Relaxed surfaces of ScO2H (Pmn21)

Miller indices refer to the conventional cell with roughly a = 3.2 Å, b = 4.5 Å, c = 5.2 Å. A slab's termination, or an adsorbate's site, needn't be the most stable one. Unless it was free, the lattice is the bulk crystal's, which may come from another functional.

A (010) slab (6 H, 12 O and 6 Sc atoms), relaxed in r2SCAN+rVV10:
24
Lattice="3.1863 0 0 0 5.1278 0 0 0 30.3543" pbc="T T F"
H 1.593 4.401 7.396
O 1.593 4.881 8.224
Sc 0 5.059 9.622
O 0 3.328 10.531
O 1.593 0.762 10.62
Sc 1.593 2.554 11.564
H 1.593 4.999 12.065
O 1.593 4.385 12.848
O 0 1.822 12.899
H 0 2.43 13.687
Sc 0 5.119 14.174
O 0 3.322 15.13
O 1.593 0.758 15.224
Sc 1.593 2.555 16.18
H 1.593 4.994 16.667
O 0 1.821 17.506
O 1.593 4.385 17.455
H 0 2.435 18.289
Sc 0 5.118 18.79
O 0 3.325 19.734
O 1.593 0.764 19.824
Sc 1.593 2.495 20.733
O 0 2.317 22.131
H 0 1.837 22.959
